Relaxed structures from a DFT study of Mn on W's site in free-standing monolayer 2H-WSe2

They can include metastable forms and reference structures, such as a clean host or a free molecule. Learned potentials proposed many of the starting structures, and made any amorphous part.

A slab (MnSe72W35, charge +2, net moment 3 μB), relaxed in r2SCAN+rVV10:
108
Lattice="19.7951 0 0 -9.8975 17.143 0 0 0 19" pbc="T T F"
Se 3.297 1.894 7.832
Se 6.599 1.904 7.831
Se 9.894 1.907 7.83
Se 13.181 1.906 7.833
Se 16.468 1.921 7.832
Se -1.65 4.778 7.801
Se 1.641 4.76 7.82
Se 4.949 4.759 7.836
Se 8.245 4.761 7.832
Se 11.539 4.767 7.834
Se 14.837 4.775 7.833
Se -3.302 7.618 7.836
Se 0.005 7.615 7.839
Se 3.302 7.612 7.832
Se 6.597 7.62 7.831
Se 9.897 7.623 7.833
Se 13.193 7.622 7.83
Se -4.939 10.472 7.832
Se -1.642 10.47 7.831
Se 1.653 10.474 7.832
Se 4.956 10.478 7.832
Se 8.251 10.478 7.836
Se 11.548 10.477 7.831
Se -6.571 13.315 7.824
Se -3.285 13.325 7.832
Se 0.01 13.33 7.831
Se 3.305 13.331 7.839
Se 6.596 13.343 7.821
Se 9.906 13.342 7.832
Se -4.919 16.177 7.824
Se -1.64 16.185 7.832
Se 1.649 16.194 7.836
Se 4.935 16.184 7.801
Se -0.019 1.833 7.927
Se -8.219 16.174 7.853
Se 8.301 16.244 7.928
W 6.612 0 9.5
W 9.895 0.005 9.5
W 16.402 0.021 9.5
W 4.946 2.848 9.5
W 1.668 2.88 9.499
W 8.246 2.854 9.5
W 11.538 2.86 9.501
W 14.825 2.869 9.5
W 18.08 2.929 9.5
W -3.291 5.708 9.5
W -0.009 5.696 9.5
W 3.29 5.705 9.5
W 6.6 5.717 9.5
W 9.89 5.719 9.5
W 13.189 5.722 9.501
W -1.649 8.569 9.5
W 1.661 8.571 9.5
W 4.949 8.571 9.5
W 8.246 8.569 9.5
W 11.549 8.575 9.5
W 14.841 8.571 9.501
W -6.592 11.418 9.5
W -3.287 11.423 9.5
W 0.004 11.427 9.5
W 3.305 11.42 9.5
W 6.603 11.442 9.5
W 9.904 11.437 9.5
W -8.209 14.259 9.499
W -4.934 14.277 9.5
W -1.638 14.279 9.5
W 1.653 14.287 9.5
W 4.96 14.303 9.5
W 8.236 14.259 9.5
Mn -9.742 17.056 9.499
W -6.555 17.123 9.499
W 3.309 17.139 9.5
Se -0.019 1.833 11.072
Se -8.219 16.174 11.145
Se 8.301 16.244 11.072
Se 3.297 1.893 11.167
Se 6.599 1.904 11.169
Se 9.894 1.907 11.171
Se 13.182 1.906 11.168
Se 16.468 1.921 11.168
Se -1.65 4.778 11.198
Se 1.641 4.759 11.179
Se 4.949 4.759 11.163
Se 8.245 4.761 11.168
Se 11.538 4.767 11.167
Se 14.837 4.774 11.167
Se -3.302 7.618 11.165
Se 0.006 7.615 11.161
Se 3.302 7.612 11.168
Se 6.596 7.62 11.169
Se 9.897 7.623 11.168
Se 13.193 7.622 11.171
Se -4.939 10.472 11.169
Se -1.642 10.47 11.17
Se 1.653 10.474 11.169
Se 4.957 10.478 11.168
Se 8.251 10.478 11.164
Se 11.548 10.477 11.169
Se -6.571 13.316 11.175
Se -3.285 13.326 11.169
Se 0.01 13.331 11.17
Se 3.306 13.331 11.161
Se 6.596 13.343 11.179
Se 9.906 13.342 11.167
Se -4.919 16.177 11.175
Se -1.641 16.185 11.168
Se 1.649 16.194 11.165
Se 4.935 16.184 11.199

A slab (MnSe72W35, charge +2, net moment 1 μB), relaxed in r2SCAN+rVV10:
108
Lattice="19.7951 0 0 -9.8975 17.143 0 0 0 19" pbc="T T F"
Se 3.301 1.907 7.833
Se 6.602 1.904 7.834
Se 9.896 1.904 7.831
Se 13.196 1.907 7.833
Se 16.499 1.903 7.831
Se -1.645 4.774 7.821
Se 1.649 4.77 7.821
Se 4.949 4.762 7.832
Se 8.249 4.764 7.833
Se 11.549 4.76 7.833
Se 14.843 4.761 7.834
Se -3.298 7.617 7.834
Se -0.002 7.62 7.834
Se 3.301 7.62 7.834
Se 6.602 7.617 7.831
Se 9.896 7.617 7.833
Se 13.197 7.621 7.831
Se -4.952 10.474 7.833
Se -1.649 10.478 7.832
Se 1.652 10.474 7.832
Se 4.949 10.474 7.834
Se 8.248 10.476 7.832
Se 11.549 10.473 7.834
Se -6.588 13.333 7.821
Se -3.295 13.331 7.836
Se -0.001 13.332 7.832
Se 3.298 13.334 7.834
Se 6.59 13.329 7.82
Se 9.896 13.331 7.832
Se -4.944 16.182 7.821
Se -1.649 16.194 7.833
Se 1.652 16.19 7.834
Se 4.94 16.181 7.821
Se -0.002 1.859 7.898
Se -8.284 16.211 7.896
Se 8.287 16.215 7.899
W 3.333 0.001 9.5
W 9.9 0.002 9.5
W 13.201 0.003 9.5
W -1.668 2.891 9.5
W 1.664 2.886 9.5
W 4.952 2.858 9.5
W 8.25 2.859 9.5
W 11.543 2.854 9.5
W 14.852 2.854 9.5
W 0.004 5.71 9.5
W 3.298 5.712 9.5
W 6.596 5.713 9.5
W 9.901 5.712 9.5
W 13.196 5.719 9.5
W 16.496 5.708 9.5
W -1.651 8.575 9.5
W 1.649 8.57 9.5
W 4.955 8.568 9.5
W 8.247 8.574 9.5
W 11.546 8.567 9.5
W 14.846 8.568 9.5
W -6.599 11.436 9.5
W -3.302 11.423 9.5
W 0.004 11.427 9.5
W 3.299 11.43 9.5
W 6.6 11.43 9.5
W 9.899 11.426 9.5
W -8.232 14.255 9.5
W -4.95 14.286 9.5
W -1.647 14.29 9.5
W 1.646 14.285 9.5
W 4.954 14.285 9.5
W 8.23 14.258 9.5
Mn -9.89 17.139 9.5
W -3.306 17.14 9.5
W 6.56 17.141 9.5
Se -0.002 1.859 11.102
Se -8.284 16.211 11.104
Se 8.287 16.215 11.101
Se 3.301 1.907 11.168
Se 6.602 1.904 11.167
Se 9.896 1.904 11.17
Se 13.196 1.907 11.167
Se 16.499 1.903 11.169
Se -1.645 4.774 11.179
Se 1.649 4.77 11.18
Se 4.949 4.762 11.168
Se 8.249 4.764 11.167
Se 11.549 4.76 11.167
Se 14.843 4.761 11.167
Se -3.298 7.617 11.167
Se -0.001 7.62 11.166
Se 3.301 7.62 11.166
Se 6.602 7.617 11.169
Se 9.896 7.617 11.167
Se 13.197 7.621 11.17
Se -4.952 10.474 11.167
Se -1.649 10.478 11.168
Se 1.652 10.474 11.168
Se 4.949 10.474 11.166
Se 8.248 10.476 11.168
Se 11.549 10.473 11.166
Se -6.588 13.333 11.179
Se -3.295 13.331 11.165
Se -0.001 13.332 11.168
Se 3.298 13.334 11.166
Se 6.59 13.329 11.179
Se 9.896 13.331 11.168
Se -4.944 16.182 11.179
Se -1.649 16.194 11.167
Se 1.652 16.19 11.166
Se 4.94 16.181 11.179

A slab (MnSe72W35, charge +1), relaxed in r2SCAN+rVV10:
108
Lattice="19.7951 0 0 -9.8975 17.143 0 0 0 19" pbc="T T F"
Se 3.301 1.906 7.833
Se 6.601 1.906 7.833
Se 9.898 1.906 7.832
Se 13.196 1.905 7.835
Se 16.495 1.906 7.835
Se -1.646 4.77 7.823
Se 1.646 4.771 7.823
Se 4.95 4.764 7.833
Se 8.249 4.763 7.833
Se 11.547 4.762 7.834
Se 14.845 4.763 7.834
Se -3.301 7.618 7.834
Se 0 7.621 7.835
Se 3.3 7.619 7.834
Se 6.599 7.619 7.832
Se 9.898 7.619 7.833
Se 13.196 7.619 7.832
Se -4.95 10.476 7.834
Se -1.649 10.476 7.833
Se 1.65 10.476 7.833
Se 4.951 10.476 7.835
Se 8.247 10.475 7.834
Se 11.547 10.475 7.834
Se -6.588 13.332 7.823
Se -3.297 13.333 7.835
Se 0.001 13.334 7.833
Se 3.299 13.333 7.836
Se 6.59 13.334 7.824
Se 9.898 13.333 7.834
Se -4.941 16.183 7.822
Se -1.648 16.192 7.834
Se 1.651 16.192 7.835
Se 4.945 16.184 7.825
Se 0.001 1.858 7.9
Se -8.286 16.214 7.898
Se 8.29 16.216 7.902
Mn 0.002 0.001 9.502
W 3.334 0 9.5
W 6.595 0 9.499
W 9.898 0.004 9.499
W 13.202 0 9.501
W 16.465 0 9.502
W -1.665 2.885 9.501
W 1.667 2.886 9.5
W 4.951 2.859 9.499
W 8.25 2.858 9.499
W 11.546 2.857 9.5
W 14.845 2.858 9.501
W -3.297 5.711 9.5
W 0 5.711 9.5
W 3.297 5.711 9.499
W 6.599 5.716 9.498
W 9.898 5.715 9.499
W 13.197 5.716 9.499
W -1.651 8.572 9.499
W 1.651 8.572 9.499
W 4.952 8.57 9.499
W 8.247 8.571 9.499
W 11.548 8.571 9.499
W 14.843 8.57 9.499
W -6.6 11.433 9.499
W -3.299 11.427 9.499
W 0 11.429 9.499
W 3.3 11.427 9.5
W 6.6 11.433 9.5
W 9.897 11.428 9.5
W -8.23 14.258 9.5
W -4.951 14.288 9.499
W -1.647 14.287 9.499
W 1.649 14.287 9.5
W 4.952 14.288 9.501
W 8.233 14.259 9.502
Se 0.002 1.859 11.102
Se -8.284 16.213 11.103
Se 8.291 16.215 11.102
Se 3.302 1.906 11.166
Se 6.601 1.906 11.164
Se 9.898 1.906 11.166
Se 13.195 1.906 11.166
Se 16.495 1.907 11.168
Se -1.646 4.771 11.177
Se 1.646 4.771 11.177
Se 4.951 4.764 11.165
Se 8.249 4.763 11.164
Se 11.547 4.763 11.165
Se 14.844 4.764 11.166
Se -3.301 7.619 11.164
Se 0 7.622 11.164
Se 3.301 7.618 11.164
Se 6.599 7.619 11.166
Se 9.898 7.619 11.165
Se 13.196 7.619 11.166
Se -4.95 10.476 11.164
Se -1.65 10.477 11.166
Se 1.65 10.476 11.166
Se 4.95 10.476 11.165
Se 8.248 10.474 11.166
Se 11.548 10.475 11.165
Se -6.588 13.332 11.177
Se -3.296 13.332 11.163
Se 0.001 13.333 11.166
Se 3.298 13.333 11.165
Se 6.59 13.333 11.178
Se 9.899 13.332 11.168
Se -4.941 16.184 11.177
Se -1.649 16.192 11.164
Se 1.649 16.192 11.165
Se 4.944 16.184 11.178

A slab (MnSe72W35, charge +1, net moment 2 μB), relaxed in r2SCAN+rVV10:
108
Lattice="19.7951 0 0 -9.8975 17.143 0 0 0 19" pbc="T T F"
Se 3.298 1.898 7.836
Se 6.6 1.904 7.833
Se 9.891 1.907 7.832
Se 13.18 1.909 7.834
Se 16.467 1.921 7.833
Se -1.651 4.779 7.805
Se 1.643 4.76 7.823
Se 4.947 4.759 7.837
Se 8.244 4.764 7.834
Se 11.54 4.767 7.835
Se 14.834 4.775 7.834
Se -3.301 7.618 7.836
Se 0.002 7.615 7.84
Se 3.301 7.615 7.835
Se 6.598 7.619 7.833
Se 9.894 7.622 7.834
Se 13.192 7.625 7.832
Se -4.942 10.471 7.834
Se -1.643 10.472 7.833
Se 1.654 10.474 7.833
Se 4.953 10.477 7.835
Se 8.25 10.48 7.837
Se 11.549 10.476 7.833
Se -6.573 13.318 7.826
Se -3.284 13.325 7.833
Se 0.007 13.33 7.833
Se 3.304 13.334 7.84
Se 6.597 13.341 7.823
Se 9.903 13.339 7.836
Se -4.922 16.177 7.827
Se -1.641 16.188 7.834
Se 1.65 16.193 7.836
Se 4.933 16.183 7.805
Se -0.021 1.83 7.929
Se -8.22 16.175 7.857
Se 8.301 16.247 7.928
W 6.608 -0.001 9.5
W 9.898 0.004 9.5
W 13.204 -0.001 9.5
W 16.402 0.022 9.5
W 1.663 2.879 9.5
W 4.95 2.85 9.5
W 8.245 2.858 9.501
W 11.534 2.86 9.5
W 14.826 2.869 9.5
W 18.08 2.927 9.5
W -3.295 5.709 9.5
W -0.006 5.696 9.5
W 3.291 5.708 9.5
W 6.596 5.716 9.501
W 9.892 5.718 9.5
W 13.188 5.725 9.5
W -1.65 8.571 9.5
W 1.656 8.57 9.5
W 4.952 8.57 9.5
W 8.246 8.573 9.5
W 11.545 8.574 9.5
W 14.843 8.57 9.5
W -6.592 11.422 9.5
W -3.291 11.422 9.5
W 0.006 11.425 9.5
W 3.304 11.424 9.5
W 6.6 11.439 9.5
W 9.905 11.432 9.5
W -8.213 14.259 9.5
W -4.932 14.277 9.5
W -1.64 14.283 9.5
W 1.65 14.287 9.5
W 4.961 14.3 9.5
W 8.236 14.264 9.5
Mn -9.744 17.055 9.5
W -6.557 17.126 9.5
Se -0.022 1.83 11.071
Se -8.22 16.175 11.143
Se 8.302 16.247 11.072
Se 3.298 1.898 11.165
Se 6.6 1.904 11.168
Se 9.891 1.907 11.169
Se 13.18 1.909 11.166
Se 16.467 1.921 11.167
Se -1.651 4.779 11.195
Se 1.643 4.759 11.178
Se 4.947 4.759 11.164
Se 8.244 4.764 11.167
Se 11.54 4.767 11.166
Se 14.834 4.775 11.166
Se -3.301 7.618 11.164
Se 0.002 7.615 11.16
Se 3.301 7.615 11.166
Se 6.598 7.62 11.168
Se 9.894 7.622 11.167
Se 13.192 7.624 11.169
Se -4.942 10.471 11.167
Se -1.643 10.472 11.168
Se 1.654 10.474 11.167
Se 4.953 10.477 11.166
Se 8.249 10.48 11.164
Se 11.549 10.476 11.168
Se -6.573 13.318 11.174
Se -3.284 13.325 11.167
Se 0.007 13.33 11.168
Se 3.304 13.334 11.16
Se 6.597 13.341 11.177
Se 9.903 13.339 11.165
Se -4.922 16.177 11.174
Se -1.641 16.188 11.167
Se 1.65 16.193 11.164
Se 4.933 16.183 11.195

A slab (MnSe72W35, net moment 1 μB), relaxed in r2SCAN+rVV10:
108
Lattice="19.7951 0 0 -9.8975 17.143 0 0 0 19" pbc="T T F"
Se 3.284 1.901 7.842
Se 6.591 1.902 7.839
Se 9.898 1.901 7.836
Se 13.205 1.902 7.839
Se 16.512 1.901 7.842
Se -1.647 4.794 7.826
Se 1.648 4.794 7.826
Se 4.945 4.761 7.837
Se 8.246 4.755 7.838
Se 11.55 4.755 7.838
Se 14.851 4.761 7.836
Se -3.3 7.628 7.837
Se 0 7.637 7.837
Se 3.301 7.628 7.837
Se 6.596 7.612 7.836
Se 9.898 7.608 7.835
Se 13.2 7.612 7.836
Se -4.951 10.478 7.835
Se -1.65 10.485 7.837
Se 1.651 10.485 7.837
Se 4.952 10.477 7.835
Se 8.242 10.458 7.837
Se 11.553 10.458 7.837
Se -6.604 13.333 7.823
Se -3.305 13.336 7.84
Se 0 13.339 7.836
Se 3.306 13.336 7.84
Se 6.605 13.332 7.823
Se 9.898 13.282 7.814
Se -4.962 16.183 7.825
Se -1.655 16.192 7.84
Se 1.656 16.192 7.839
Se 4.963 16.183 7.825
Se 0 1.925 7.876
Se -8.335 16.211 7.92
Se 8.336 16.211 7.919
W 9.898 0.001 9.502
Mn 0 0.125 9.501
W -1.651 2.91 9.502
W 1.652 2.911 9.502
W 4.94 2.857 9.502
W 8.247 2.85 9.502
W 11.549 2.851 9.502
W 14.856 2.857 9.502
W -3.298 5.723 9.502
W 0.001 5.735 9.503
W 3.299 5.723 9.503
W 6.594 5.709 9.502
W 9.898 5.707 9.502
W 13.202 5.709 9.502
W -4.95 8.574 9.502
W -1.651 8.582 9.503
W 1.651 8.582 9.503
W 4.951 8.574 9.502
W 8.246 8.556 9.501
W 11.549 8.556 9.501
W -6.596 11.432 9.501
W -3.303 11.429 9.502
W 0 11.436 9.502
W 3.304 11.429 9.502
W 6.596 11.431 9.501
W 9.898 11.404 9.5
W 8.277 14.205 9.5
W 11.518 14.204 9.5
W -4.963 14.289 9.501
W -1.651 14.287 9.502
W 1.651 14.287 9.502
W 4.964 14.289 9.501
W -6.589 17.13 9.501
W -3.316 17.138 9.502
W 3.316 17.139 9.502
W 6.59 17.131 9.501
Se 0 1.923 11.127
Se -8.336 16.21 11.081
Se 8.336 16.21 11.082
Se 3.284 1.9 11.161
Se 6.591 1.901 11.165
Se 9.898 1.901 11.168
Se 13.205 1.901 11.165
Se 16.512 1.9 11.161
Se -1.647 4.793 11.179
Se 1.648 4.794 11.179
Se 4.945 4.761 11.168
Se 8.246 4.755 11.166
Se 11.55 4.755 11.166
Se 14.851 4.761 11.168
Se -3.301 7.628 11.168
Se 0 7.637 11.169
Se 3.301 7.628 11.168
Se 6.596 7.612 11.167
Se 9.898 7.609 11.168
Se 13.2 7.612 11.167
Se -4.952 10.478 11.168
Se -1.651 10.485 11.168
Se 1.651 10.485 11.168
Se 4.953 10.478 11.168
Se 8.242 10.459 11.164
Se 11.553 10.459 11.164
Se -6.605 13.333 11.178
Se -3.306 13.336 11.163
Se 0 13.339 11.168
Se 3.306 13.336 11.162
Se 6.605 13.333 11.178
Se 9.898 13.282 11.186
Se -4.963 16.182 11.177
Se -1.656 16.192 11.164
Se 1.656 16.192 11.164
Se 4.963 16.183 11.177

A slab (MnSe72W35, net moment 1 μB), relaxed in r2SCAN+rVV10:
108
Lattice="19.7951 0 0 -9.8975 17.143 0 0 0 19" pbc="T T F"
Se 3.285 1.898 7.84
Se 6.592 1.899 7.837
Se 9.898 1.899 7.834
Se 13.204 1.899 7.837
Se 16.511 1.897 7.841
Se -1.647 4.79 7.824
Se 1.649 4.789 7.824
Se 4.945 4.758 7.834
Se 8.247 4.753 7.836
Se 11.55 4.753 7.836
Se 14.851 4.758 7.835
Se -3.3 7.625 7.835
Se 0 7.634 7.834
Se 3.301 7.625 7.835
Se 6.596 7.61 7.834
Se 9.898 7.606 7.834
Se 13.2 7.61 7.835
Se -4.952 10.476 7.834
Se -1.651 10.482 7.835
Se 1.651 10.482 7.835
Se 4.952 10.475 7.834
Se 8.242 10.456 7.837
Se 11.553 10.457 7.837
Se -6.605 13.331 7.823
Se -3.306 13.334 7.839
Se 0 13.336 7.834
Se 3.305 13.333 7.839
Se 6.604 13.33 7.823
Se 9.897 13.28 7.814
Se -4.962 16.181 7.825
Se -1.655 16.19 7.838
Se 1.656 16.19 7.838
Se 4.962 16.18 7.825
Se 0.001 1.919 7.876
Se -8.336 16.21 7.92
Se 8.335 16.208 7.92
W 9.898 -0.001 9.5
Mn -0.002 0.123 9.5
W 8.247 2.848 9.5
W 11.549 2.848 9.5
W -1.651 2.906 9.501
W 1.653 2.906 9.501
W 4.941 2.855 9.5
W 14.855 2.855 9.501
W -3.298 5.72 9.5
W 0.001 5.731 9.5
W 3.3 5.72 9.5
W 6.595 5.706 9.5
W 9.898 5.705 9.5
W 13.202 5.706 9.5
W -4.95 8.571 9.5
W -1.65 8.579 9.5
W 1.651 8.579 9.5
W 4.951 8.571 9.5
W 8.246 8.554 9.5
W 11.549 8.554 9.5
W -6.596 11.43 9.5
W -3.303 11.426 9.5
W 0 11.433 9.5
W 3.304 11.426 9.5
W 6.596 11.429 9.5
W 9.897 11.402 9.5
W 8.276 14.202 9.5
W 11.517 14.203 9.5
W -4.963 14.288 9.5
W -1.651 14.285 9.5
W 1.651 14.284 9.5
W 4.963 14.286 9.501
W -6.588 17.13 9.501
W -3.315 17.136 9.5
W 3.316 17.136 9.501
W 6.588 17.127 9.501
Se 0.001 1.922 11.128
Se -8.336 16.21 11.081
Se 8.335 16.208 11.082
Se 3.286 1.899 11.161
Se 6.592 1.899 11.163
Se 9.898 1.899 11.167
Se 13.204 1.899 11.163
Se 16.511 1.898 11.16
Se -1.647 4.79 11.176
Se 1.649 4.79 11.176
Se 4.945 4.758 11.166
Se 8.246 4.753 11.164
Se 11.55 4.753 11.164
Se 14.851 4.758 11.166
Se -3.3 7.625 11.165
Se 0.001 7.634 11.166
Se 3.301 7.625 11.165
Se 6.596 7.61 11.166
Se 9.898 7.606 11.166
Se 13.2 7.61 11.166
Se -4.952 10.476 11.166
Se -1.651 10.482 11.166
Se 1.651 10.482 11.166
Se 4.952 10.475 11.167
Se 8.242 10.456 11.164
Se 11.553 10.457 11.164
Se -6.605 13.332 11.178
Se -3.306 13.334 11.161
Se 0 13.336 11.167
Se 3.305 13.333 11.161
Se 6.604 13.33 11.178
Se 9.897 13.28 11.186
Se -4.962 16.181 11.176
Se -1.655 16.19 11.163
Se 1.656 16.19 11.163
Se 4.962 16.18 11.177

A slab (MnSe72W35, net moment 3 μB), relaxed in r2SCAN+rVV10:
108
Lattice="19.7951 0 0 -9.8975 17.143 0 0 0 19" pbc="T T F"
Se 6.593 1.905 7.838
Se 9.895 1.906 7.838
Se 13.195 1.908 7.845
Se -1.649 4.78 7.845
Se 4.941 4.758 7.845
Se 8.244 4.759 7.84
Se 11.545 4.76 7.841
Se 14.844 4.766 7.845
Se -3.297 7.622 7.84
Se 0.002 7.621 7.847
Se 3.299 7.621 7.839
Se 6.595 7.613 7.836
Se 9.895 7.613 7.835
Se 13.197 7.614 7.835
Se -4.937 10.465 7.829
Se -1.641 10.474 7.834
Se 1.652 10.475 7.835
Se 4.947 10.471 7.832
Se 8.245 10.468 7.83
Se 11.553 10.464 7.825
Se -6.563 13.3 7.81
Se -3.281 13.324 7.828
Se 0.007 13.332 7.833
Se 3.299 13.332 7.837
Se 6.583 13.322 7.814
Se 9.901 13.323 7.818
Se -8.181 16.137 7.79
Se -4.919 16.178 7.822
Se -1.64 16.189 7.834
Se 1.65 16.193 7.838
Se 4.929 16.183 7.812
Se -0.012 1.864 7.95
Se 3.273 1.907 7.853
Se 16.504 1.923 7.87
Se 1.644 4.773 7.853
Se 8.257 16.202 7.869
Mn 10.037 16.885 9.425
W 9.899 0.001 9.503
W 16.416 0.003 9.504
W 4.943 2.849 9.507
W 1.644 2.891 9.534
W 8.244 2.854 9.504
W 11.541 2.856 9.507
W 14.838 2.866 9.516
W -3.303 5.728 9.512
W -0.005 5.724 9.522
W 3.299 5.725 9.511
W 6.595 5.712 9.505
W 9.894 5.712 9.504
W 13.193 5.717 9.507
W -4.949 8.571 9.501
W -1.649 8.578 9.506
W 1.654 8.578 9.506
W 4.951 8.572 9.502
W 8.246 8.567 9.498
W 11.547 8.568 9.498
W -6.589 11.413 9.491
W -3.291 11.424 9.497
W 0.005 11.43 9.501
W 3.302 11.425 9.5
W 6.596 11.429 9.494
W 9.904 11.421 9.486
W -8.204 14.25 9.471
W -4.933 14.271 9.489
W -1.641 14.283 9.498
W 1.65 14.287 9.501
W 4.955 14.29 9.496
W 8.225 14.256 9.478
W -6.562 17.119 9.491
W -3.289 17.14 9.499
W 3.303 17.138 9.505
W -1.677 2.931 9.555
Se 9.905 13.337 11.136
Se -8.223 16.165 11.128
Se 8.29 16.221 11.076
Se 3.287 1.886 11.167
Se 6.596 1.899 11.169
Se 9.892 1.903 11.171
Se 13.187 1.903 11.174
Se 16.483 1.905 11.182
Se -0.022 1.977 11.207
Se -1.663 4.816 11.21
Se 1.654 4.789 11.192
Se 4.947 4.757 11.171
Se 8.245 4.76 11.169
Se 11.542 4.763 11.17
Se 14.838 4.773 11.178
Se -3.303 7.633 11.173
Se 0.003 7.637 11.176
Se 3.304 7.628 11.173
Se 6.599 7.619 11.168
Se 9.896 7.619 11.165
Se 13.193 7.623 11.168
Se -4.943 10.474 11.163
Se -1.645 10.481 11.168
Se 1.654 10.482 11.17
Se 4.953 10.478 11.165
Se 8.252 10.478 11.156
Se 11.548 10.474 11.158
Se -6.579 13.314 11.158
Se -3.289 13.327 11.162
Se 0.005 13.333 11.167
Se 3.304 13.332 11.16
Se 6.6 13.333 11.165
Se -4.927 16.171 11.163
Se -1.644 16.186 11.166
Se 1.649 16.19 11.168
Se 4.933 16.174 11.19

A slab (MnSe72W35, net moment 3 μB), relaxed in r2SCAN+rVV10:
108
Lattice="19.7951 0 0 -9.8975 17.143 0 0 0 19" pbc="T T F"
Se 3.282 1.892 7.842
Se 6.593 1.899 7.835
Se 9.892 1.901 7.833
Se 13.189 1.904 7.835
Se 16.489 1.912 7.846
Se -1.651 4.807 7.799
Se 1.644 4.782 7.821
Se 4.942 4.756 7.837
Se 8.242 4.757 7.835
Se 11.543 4.759 7.837
Se 14.842 4.769 7.836
Se -3.302 7.627 7.836
Se 0.003 7.63 7.839
Se 3.301 7.624 7.834
Se 6.595 7.613 7.834
Se 9.894 7.612 7.834
Se 13.196 7.617 7.833
Se -4.945 10.473 7.833
Se -1.645 10.479 7.833
Se 1.654 10.481 7.833
Se 4.954 10.478 7.833
Se 8.244 10.465 7.839
Se 11.553 10.461 7.837
Se -6.586 13.318 7.825
Se -3.292 13.327 7.836
Se 0.006 13.333 7.833
Se 3.309 13.333 7.841
Se 6.611 13.341 7.826
Se 9.906 13.293 7.817
Se -4.938 16.175 7.826
Se -1.647 16.187 7.835
Se 1.654 16.191 7.839
Se 4.943 16.178 7.804
Se -0.023 1.894 7.911
Se -8.255 16.167 7.872
Se 8.335 16.241 7.943
Mn 0.166 0.019 9.501
W 9.897 0 9.5
W 4.941 2.848 9.5
W 1.654 2.908 9.499
W 8.243 2.852 9.5
W 11.539 2.852 9.5
W 14.834 2.864 9.5
W -1.703 2.97 9.5
W -3.293 5.72 9.5
W -0.007 5.718 9.5
W 3.292 5.719 9.5
W 6.592 5.709 9.5
W 9.892 5.71 9.5
W 13.194 5.717 9.5
W -1.651 8.58 9.5
W 1.656 8.579 9.5
W 4.95 8.572 9.5
W 8.245 8.56 9.5
W 11.547 8.559 9.5
W 14.843 8.572 9.5
W -6.588 11.422 9.5
W -3.295 11.422 9.5
W 0.004 11.431 9.5
W 3.306 11.424 9.5
W 6.595 11.435 9.5
W 9.901 11.412 9.501
W 8.282 14.217 9.501
W 11.542 14.2 9.501
W -4.943 14.278 9.5
W -1.642 14.282 9.5
W 1.652 14.284 9.5
W 4.964 14.299 9.5
W -6.573 17.112 9.5
W -3.3 17.136 9.5
W 3.314 17.138 9.5
W 6.521 17.136 9.5
Se -0.023 1.894 11.088
Se -8.253 16.167 11.13
Se 8.336 16.241 11.057
Se 3.282 1.893 11.157
Se 6.592 1.899 11.165
Se 9.892 1.902 11.167
Se 13.189 1.904 11.165
Se 16.489 1.912 11.154
Se -1.651 4.807 11.201
Se 1.644 4.782 11.178
Se 4.942 4.756 11.162
Se 8.242 4.757 11.164
Se 11.543 4.759 11.164
Se 14.842 4.769 11.165
Se -3.302 7.627 11.164
Se 0.003 7.63 11.161
Se 3.301 7.623 11.166
Se 6.595 7.613 11.166
Se 9.894 7.612 11.166
Se 13.196 7.616 11.168
Se -4.945 10.472 11.168
Se -1.645 10.479 11.167
Se 1.654 10.48 11.167
Se 4.954 10.477 11.167
Se 8.243 10.465 11.162
Se 11.553 10.461 11.164
Se -6.585 13.318 11.176
Se -3.292 13.327 11.164
Se 0.006 13.333 11.168
Se 3.309 13.333 11.159
Se 6.61 13.341 11.175
Se 9.905 13.293 11.185
Se -4.938 16.175 11.174
Se -1.647 16.187 11.165
Se 1.653 16.191 11.162
Se 4.943 16.178 11.197
